Relaxed structures from a DFT study of As on Si's site at the 90° Shockley partial in Si (Fd-3m)

They can include metastable forms and reference structures, such as a clean host or a free molecule. Learned potentials proposed many of the starting structures, and made any amorphous part.

The defect in the dipole's cell (AsSi575, charge -1), relaxed in r2SCAN:
576
Lattice="18.8602 -18.9094 0.0129 21.0645 18.9094 -0.0214 0 0 15.3992" pbc="T T T"
Si 19.644 -16.152 0.026
Si 21.831 -15.355 0.024
Si 15.083 -12.986 0.018
Si 21.736 -12.999 0.015
Si 17.302 -12.197 0.019
Si 23.918 -12.175 0.011
Si 10.55 -9.871 0.019
Si 17.264 -9.832 0.013
Si 23.883 -9.838 0.005
Si 19.487 -9.05 0.01
Si 19.513 -6.69 0.008
Si 28.293 -6.008 0.006
Si 8.256 -5.89 0.013
Si 15.067 -5.893 0.005
Si 21.737 -5.903 0.002
Si 28.295 -3.694 0.006
Si 34.76 -3.566 0.04
Si 8.181 -3.516 0.003
Si 15.164 -3.527 0.003
Si 21.839 -3.543 -0.001
Si 3.675 -2.764 0.027
Si 17.437 -2.752 0.001
Si 17.734 -0.402 0.009
Si 36.633 -0.396 0.032
Si 1.088 0.395 0.042
Si 34.386 0.393 0.039
Si 20.264 2.749 0.002
Si 34.035 2.748 0.02
Si 7.343 2.788 0.004
Si 13.746 2.897 0.015
Si 22.518 3.537 0.002
Si 15.955 3.611 0.005
Si 36.246 3.56 0.006
Si 29.386 5.766 0.031
Si 16.015 5.948 0.007
Si 22.622 5.896 0.002
Si 31.62 6.637 0.008
Si 18.225 6.719 0.002
Si 24.871 6.662 0.004
Si 24.895 9.031 0.004
Si 18.241 9.067 0.007
Si 13.841 9.841 0.018
Si 27.132 9.811 0.016
Si 20.452 9.852 0.001
Si 13.808 12.177 0.045
Si 20.413 12.209 0.004
Si 27.102 12.19 0.005
Si 15.99 12.993 0.016
Si 22.626 12.991 0.001
Si 22.529 15.351 0.003
Si 18.075 16.154 0.015
Si 30.457 -2.879 0.115
Si 3.352 -0.403 0.088
Si 7.631 0.425 0.076
Si 29.388 3.345 0.06
As 29.997 -0.534 0.315
Si 13.346 0.615 0.261
Si 11.134 0.617 1.256
Si 11.715 -3.426 1.808
Si 27.698 -0.546 1.842
Si 10.58 2.869 1.76
Si 18.427 -12.988 1.944
Si 25.026 -12.961 1.923
Si 13.942 -12.21 1.946
Si 20.631 -12.203 1.939
Si 13.914 -9.832 1.934
Si 20.59 -9.849 1.933
Si 27.184 -9.819 1.903
Si 22.793 -9.057 1.932
Si 29.405 -9.094 1.923
Si 9.432 -9.05 1.946
Si 16.148 -9.042 1.942
Si 29.389 -6.775 1.926
Si 16.171 -6.671 1.941
Si 22.81 -6.713 1.927
Si 9.432 -6.644 1.933
Si 18.415 -5.897 1.936
Si 25.017 -5.944 1.918
Si 11.683 -5.826 1.871
Si 25.092 -3.604 1.913
Si 18.516 -3.535 1.938
Si 27.287 -2.841 1.921
Si 14.052 -2.7 1.907
Si 20.765 -2.746 1.925
Si 21.033 -0.394 1.915
Si 23.299 0.385 1.863
Si 37.72 0.414 1.936
Si 23.628 2.731 1.915
Si 4.08 2.758 1.939
Si 16.968 2.76 1.934
Si 19.196 3.55 1.93
Si 25.932 3.466 1.906
Si 32.849 3.497 1.947
Si 6.23 3.606 1.908
Si 12.714 3.733 1.919
Si 25.998 5.844 1.916
Si 19.297 5.906 1.927
Si 32.781 5.872 1.934
Si 12.736 6.041 1.927
Si 21.524 6.695 1.925
Si 8.344 6.768 1.861
Si 14.948 6.75 1.931
Si 28.273 9.003 1.936
Si 14.946 9.08 1.939
Si 21.553 9.056 1.927
Si 23.781 9.838 1.926
Si 17.145 9.863 1.93
Si 17.103 12.209 1.933
Si 23.751 12.204 1.928
Si 19.299 12.998 1.929
Si 25.977 12.999 1.929
Si 19.199 15.35 1.93
Si 21.39 16.144 1.926
Si 21.086 18.505 1.934
Si 16.334 -16.136 1.954
Si 18.533 -15.343 1.953
Si 31.569 -5.959 1.985
Si 31.525 -3.621 2.039
Si 4.83 -3.542 1.955
Si 33.67 -2.762 1.97
Si 7.053 -2.711 1.96
Si 14.526 -0.371 2.007
Si 33.308 -0.413 1.986
Si 4.481 0.41 2.009
Si 16.743 0.405 1.958
Si 30.622 2.626 2.003
Si 28.265 6.595 1.952
Si 6.793 -0.343 2.112
Si 31.02 0.285 2.303
Si 11.231 -0.342 3.464
Si 26.552 0.322 3.686
Si 9.471 3.683 3.696
Si 26.085 -9.074 3.836
Si 26.082 -6.749 3.842
Si 12.789 -6.63 3.828
Si 28.296 -6.045 3.848
Si 28.303 -3.744 3.829
Si 21.844 -3.545 3.848
Si 24.069 -2.759 3.834
Si 10.654 -2.65 3.755
Si 24.318 -0.406 3.8
Si 34.453 0.407 3.84
Si 27.027 2.645 3.837
Si 13.686 2.785 3.825
Si 22.528 3.535 3.838
Si 22.631 5.899 3.844
Si 9.453 6.008 3.763
Si 24.883 6.669 3.835
Si 11.645 6.776 3.849
Si 18.231 9.049 3.85
Si 24.911 9.046 3.844
Si 27.145 12.238 3.848
Si 19.654 -16.146 3.88
Si 21.838 -15.344 3.877
Si 15.093 -12.984 3.871
Si 21.737 -12.994 3.865
Si 17.31 -12.197 3.87
Si 23.928 -12.197 3.858
Si 10.548 -9.873 3.869
Si 23.887 -9.855 3.853
Si 17.271 -9.835 3.863
Si 19.493 -9.052 3.86
Si 12.778 -9.029 3.851
Si 19.519 -6.693 3.857
Si 15.051 -5.866 3.865
Si 21.741 -5.901 3.852
Si 8.318 -5.81 3.866
Si 34.786 -3.571 3.874
Si 15.122 -3.49 3.87
Si 8.306 -3.394 3.858
Si 3.651 -2.771 3.871
Si 17.415 -2.738 3.864
Si 3.335 -0.409 3.879
Si 17.713 -0.388 3.921
Si 36.687 -0.393 3.867
Si 1.104 0.403 3.863
Si 13.428 0.427 3.899
Si 19.981 0.4 3.87
Si 20.273 2.751 3.852
Si 34.048 2.753 3.87
Si 7.298 2.891 3.859
Si 29.391 3.327 3.916
Si 15.902 3.56 3.853
Si 36.258 3.565 3.862
Si 29.385 5.754 3.885
Si 15.992 5.913 3.854
Si 31.619 6.634 3.86
Si 18.207 6.697 3.85
Si 11.637 9.095 3.854
Si 13.847 9.846 3.864
Si 20.442 9.841 3.852
Si 27.153 9.842 3.85
Si 13.821 12.176 3.882
Si 20.406 12.198 3.852
Si 16.004 12.99 3.859
Si 22.616 12.982 3.851
Si 22.514 15.34 3.851
Si 18.098 16.153 3.857
Si 30.436 -2.873 3.983
Si 7.704 0.6 4.128
Si 29.972 -0.593 4.332
Si 9.907 0.607 5.128
Si 27.735 -0.573 5.456
Si 10.449 2.851 5.628
Si 11.704 -3.435 5.741
Si 27.32 -2.86 5.737
Si 23.302 0.395 5.743
Si 25.904 3.494 5.743
Si 8.359 6.748 5.713
Si 16.33 -16.141 5.814
Si 18.532 -15.347 5.81
Si 18.429 -12.988 5.799
Si 25.026 -12.946 5.797
Si 13.947 -12.202 5.792
Si 20.634 -12.201 5.794
Si 13.916 -9.828 5.776
Si 20.594 -9.844 5.787
Si 27.194 -9.829 5.756
Si 9.428 -9.052 5.792
Si 22.8 -9.051 5.778
Si 29.399 -9.063 5.789
Si 16.151 -9.044 5.785
Si 9.429 -6.65 5.789
Si 16.177 -6.677 5.779
Si 22.82 -6.703 5.777
Si 29.393 -6.742 5.792
Si 31.594 -5.983 5.829
Si 18.42 -5.902 5.78
Si 25.031 -5.928 5.767
Si 11.675 -5.832 5.766
Si 4.814 -3.56 5.787
Si 25.105 -3.588 5.76
Si 18.525 -3.543 5.777
Si 33.7 -2.777 5.796
Si 7.022 -2.714 5.775
Si 14.011 -2.693 5.818
Si 20.773 -2.748 5.772
Si 21.06 -0.398 5.781
Si 33.459 -0.41 5.77
Si 4.319 0.404 5.832
Si 16.581 0.413 5.844
Si 37.767 0.413 5.783
Si 23.616 2.742 5.764
Si 4.084 2.769 5.79
Si 16.953 2.756 5.782
Si 19.189 3.544 5.773
Si 32.87 3.51 5.804
Si 6.24 3.628 5.803
Si 12.661 3.586 5.753
Si 12.705 5.932 5.759
Si 19.294 5.904 5.774
Si 25.985 5.865 5.762
Si 32.791 5.882 5.785
Si 28.247 6.624 5.78
Si 14.914 6.709 5.776
Si 21.525 6.687 5.769
Si 21.552 9.048 5.774
Si 28.265 9.019 5.775
Si 14.93 9.052 5.785
Si 17.138 9.834 5.774
Si 23.781 9.825 5.771
Si 17.107 12.179 5.772
Si 23.746 12.191 5.772
Si 19.3 12.989 5.779
Si 25.969 12.984 5.771
Si 19.208 15.345 5.78
Si 21.4 16.143 5.781
Si 21.146 18.513 5.788
Si 31.566 -3.659 5.863
Si 6.527 -0.378 5.887
Si 14.26 -0.331 5.946
Si 30.656 2.642 5.868
Si 31.237 0.323 6.106
Si 9.81 -0.375 7.313
Si 26.765 0.324 7.481
Si 10.401 -2.683 7.599
Si 24.442 -0.407 7.616
Si 27.029 2.68 7.65
Si 9.467 3.675 7.588
Si 9.443 5.997 7.639
Si 19.658 -16.148 7.735
Si 21.842 -15.346 7.728
Si 15.079 -12.992 7.723
Si 21.747 -12.989 7.718
Si 17.299 -12.198 7.723
Si 23.929 -12.159 7.713
Si 10.548 -9.868 7.72
Si 17.264 -9.834 7.715
Si 23.901 -9.817 7.706
Si 12.783 -9.052 7.701
Si 19.488 -9.048 7.711
Si 26.106 -9.035 7.68
Si 12.81 -6.667 7.677
Si 19.516 -6.688 7.708
Si 26.124 -6.696 7.69
Si 8.253 -5.889 7.713
Si 15.064 -5.894 7.705
Si 21.743 -5.898 7.702
Si 28.334 -5.926 7.708
Si 28.377 -3.58 7.705
Si 34.798 -3.622 7.698
Si 8.179 -3.515 7.703
Si 15.162 -3.527 7.703
Si 21.849 -3.539 7.698
Si 3.677 -2.766 7.73
Si 17.434 -2.751 7.701
Si 24.085 -2.749 7.682
Si 17.734 -0.401 7.709
Si 36.732 -0.405 7.706
Si 19.974 0.401 7.686
Si 34.519 0.372 7.679
Si 34.027 2.71 7.733
Si 7.343 2.788 7.704
Si 20.264 2.751 7.699
Si 13.746 2.896 7.714
Si 29.342 3.415 7.716
Si 22.521 3.536 7.691
Si 15.953 3.615 7.704
Si 36.236 3.553 7.722
Si 29.367 5.812 7.707
Si 22.622 5.896 7.697
Si 16.013 5.953 7.704
Si 31.611 6.641 7.703
Si 11.647 6.741 7.679
Si 18.225 6.72 7.701
Si 24.872 6.659 7.693
Si 24.894 9.029 7.699
Si 11.642 9.063 7.684
Si 18.241 9.068 7.704
Si 13.846 9.832 7.716
Si 20.454 9.849 7.701
Si 27.131 9.808 7.704
Si 13.819 12.164 7.742
Si 20.415 12.205 7.705
Si 27.1 12.188 7.699
Si 16.012 12.952 7.696
Si 22.627 12.987 7.702
Si 22.531 15.346 7.706
Si 18.099 16.138 7.705
Si 30.591 -2.856 7.832
Si 3.367 -0.403 7.802
Si 1.113 0.399 7.768
Si 7.626 0.424 7.778
Si 13.344 0.615 7.96
Si 31.131 -0.611 8.316
Si 11.133 0.617 8.955
Si 33.311 -0.597 9.418
Si 11.714 -3.425 9.507
Si 27.578 -0.425 9.535
Si 23.315 0.387 9.549
Si 10.581 2.868 9.46
Si 18.428 -12.988 9.644
Si 25.028 -12.961 9.623
Si 13.898 -12.255 9.644
Si 20.634 -12.197 9.639
Si 13.892 -9.863 9.633
Si 20.598 -9.841 9.633
Si 27.185 -9.82 9.601
Si 16.131 -9.061 9.641
Si 29.402 -9.095 9.618
Si 9.428 -9.046 9.645
Si 22.805 -9.041 9.631
Si 29.391 -6.775 9.619
Si 16.162 -6.684 9.64
Si 22.829 -6.69 9.625
Si 9.43 -6.641 9.632
Si 18.408 -5.904 9.634
Si 25.043 -5.907 9.615
Si 11.681 -5.825 9.571
Si 25.13 -3.555 9.611
Si 18.512 -3.54 9.634
Si 33.734 -2.888 9.642
Si 27.347 -2.784 9.632
Si 14.05 -2.699 9.607
Si 20.763 -2.748 9.62
Si 21.04 -0.396 9.606
Si 23.623 2.735 9.61
Si 4.085 2.757 9.642
Si 16.969 2.763 9.632
Si 32.735 3.383 9.64
Si 25.92 3.476 9.603
Si 6.233 3.606 9.609
Si 19.199 3.552 9.629
Si 12.714 3.731 9.619
Si 32.723 5.798 9.626
Si 19.297 5.91 9.628
Si 25.991 5.854 9.614
Si 12.737 6.037 9.626
Si 28.253 6.617 9.647
Si 14.949 6.749 9.632
Si 21.527 6.693 9.625
Si 8.344 6.767 9.56
Si 28.266 9.016 9.632
Si 14.948 9.079 9.642
Si 21.553 9.054 9.629
Si 23.783 9.832 9.626
Si 17.148 9.858 9.633
Si 17.106 12.201 9.638
Si 23.751 12.199 9.63
Si 19.301 12.992 9.632
Si 25.977 12.992 9.63
Si 19.199 15.342 9.633
Si 21.389 16.14 9.63
Si 21.084 18.501 9.65
Si 16.333 -16.145 9.658
Si 18.533 -15.345 9.655
Si 31.585 -6.016 9.706
Si 4.829 -3.548 9.658
Si 7.051 -2.712 9.662
Si 14.525 -0.37 9.706
Si 4.484 0.409 9.723
Si 16.741 0.408 9.655
Si 37.713 0.403 9.656
Si 30.381 2.642 9.707
Si 31.567 -3.697 9.761
Si 6.794 -0.345 9.818
Si 29.775 0.34 9.941
Si 11.232 -0.342 11.163
Si 9.472 3.681 11.396
Si 26.085 -9.071 11.532
Si 12.773 -9.033 11.549
Si 26.082 -6.744 11.54
Si 12.788 -6.633 11.526
Si 28.295 -6.042 11.539
Si 21.736 -5.905 11.548
Si 28.313 -3.735 11.54
Si 21.837 -3.549 11.541
Si 24.062 -2.76 11.532
Si 10.654 -2.649 11.455
Si 24.287 -0.405 11.513
Si 36.551 -0.41 11.521
Si 26.513 0.349 11.463
Si 34.233 0.336 11.452
Si 33.988 2.704 11.543
Si 13.688 2.786 11.525
Si 22.534 3.534 11.543
Si 36.213 3.53 11.546
Si 22.633 5.898 11.546
Si 9.452 6.005 11.461
Si 24.886 6.664 11.545
Si 11.645 6.771 11.546
Si 24.912 9.043 11.548
Si 11.636 9.089 11.548
Si 19.654 -16.15 11.579
Si 21.838 -15.346 11.575
Si 15.067 -13.013 11.563
Si 21.737 -12.995 11.564
Si 17.29 -12.215 11.565
Si 23.928 -12.197 11.556
Si 10.546 -9.875 11.564
Si 23.887 -9.854 11.552
Si 17.261 -9.85 11.56
Si 19.485 -9.06 11.556
Si 19.514 -6.7 11.552
Si 15.049 -5.869 11.563
Si 8.318 -5.811 11.567
Si 34.793 -3.596 11.601
Si 15.121 -3.491 11.567
Si 8.306 -3.395 11.558
Si 3.648 -2.775 11.574
Si 17.413 -2.739 11.56
Si 3.325 -0.413 11.588
Si 17.714 -0.388 11.615
Si 1.087 0.398 11.579
Si 13.428 0.428 11.599
Si 19.984 0.399 11.562
Si 26.986 2.68 11.565
Si 20.276 2.751 11.552
Si 7.3 2.889 11.559
Si 15.904 3.56 11.554
Si 29.357 5.812 11.603
Si 15.993 5.914 11.556
Si 31.607 6.631 11.557
Si 18.207 6.7 11.554
Si 18.229 9.054 11.558
Si 13.849 9.829 11.576
Si 20.442 9.841 11.555
Si 27.154 9.838 11.558
Si 13.823 12.154 11.609
Si 20.402 12.198 11.559
Si 27.145 12.235 11.552
Si 16.003 12.971 11.573
Si 22.614 12.98 11.554
Si 22.508 15.338 11.555
Si 18.091 16.152 11.558
Si 30.448 -2.868 11.674
Si 29.321 3.416 11.655
Si 7.709 0.599 11.83
Si 29.874 -0.616 12.113
Si 9.911 0.608 12.829
Si 27.682 -0.613 13.238
Si 10.45 2.852 13.329
Si 11.705 -3.435 13.44
Si 27.282 -2.905 13.447
Si 8.357 6.744 13.41
Si 16.308 -16.152 13.495
Si 18.515 -15.359 13.498
Si 18.417 -12.999 13.492
Si 25.024 -12.949 13.494
Si 13.941 -12.209 13.487
Si 20.624 -12.21 13.489
Si 20.585 -9.854 13.484
Si 13.913 -9.833 13.472
Si 27.189 -9.834 13.452
Si 9.429 -9.054 13.492
Si 22.791 -9.062 13.475
Si 29.397 -9.074 13.481
Si 16.148 -9.048 13.482
Si 29.382 -6.756 13.484
Si 9.43 -6.652 13.488
Si 16.175 -6.68 13.476
Si 22.805 -6.715 13.474
Si 31.574 -5.973 13.538
Si 18.418 -5.904 13.477
Si 25.013 -5.945 13.464
Si 11.677 -5.833 13.464
Si 4.815 -3.561 13.487
Si 25.071 -3.607 13.463
Si 18.523 -3.545 13.473
Si 20.77 -2.751 13.47
Si 33.672 -2.78 13.51
Si 7.023 -2.715 13.475
Si 14.013 -2.693 13.516
Si 21.05 -0.4 13.478
Si 33.376 -0.428 13.498
Si 4.322 0.402 13.53
Si 16.584 0.412 13.541
Si 23.287 0.395 13.462
Si 37.646 0.392 13.466
Si 23.613 2.741 13.479
Si 30.635 2.656 13.547
Si 4.083 2.767 13.488
Si 16.955 2.755 13.481
Si 19.192 3.543 13.473
Si 25.902 3.494 13.493
Si 32.854 3.505 13.489
Si 6.239 3.625 13.502
Si 12.662 3.588 13.453
Si 12.705 5.933 13.459
Si 19.295 5.903 13.476
Si 25.985 5.864 13.482
Si 32.783 5.877 13.478
Si 28.246 6.628 13.519
Si 14.916 6.705 13.481
Si 21.526 6.686 13.472
Si 14.931 9.046 13.496
Si 21.553 9.047 13.476
Si 28.264 9.022 13.493
Si 17.133 9.842 13.486
Si 23.782 9.825 13.474
Si 17.097 12.192 13.496
Si 23.747 12.191 13.474
Si 19.291 12.998 13.484
Si 25.97 12.982 13.474
Si 19.193 15.356 13.489
Si 21.387 16.146 13.483
Si 21.069 18.507 13.478
Si 31.531 -3.641 13.578
Si 6.529 -0.379 13.587
Si 14.262 -0.331 13.644
Si 31.174 0.344 13.754
Si 9.814 -0.375 15.013
Si 10.404 -2.684 15.298
Si 24.419 -0.411 15.338
Si 26.727 0.271 15.274
Si 9.467 3.676 15.287
Si 9.443 5.999 15.339
Si 12.786 -9.052 15.399
Si 26.086 -9.067 15.378
Si 12.811 -6.667 15.375
Si 26.083 -6.739 15.389
Si 24.068 -2.757 15.389
Si 19.972 0.4 15.389
Si 27.05 2.631 15.382
Si 11.646 6.744 15.378
Si 11.639 9.066 15.384
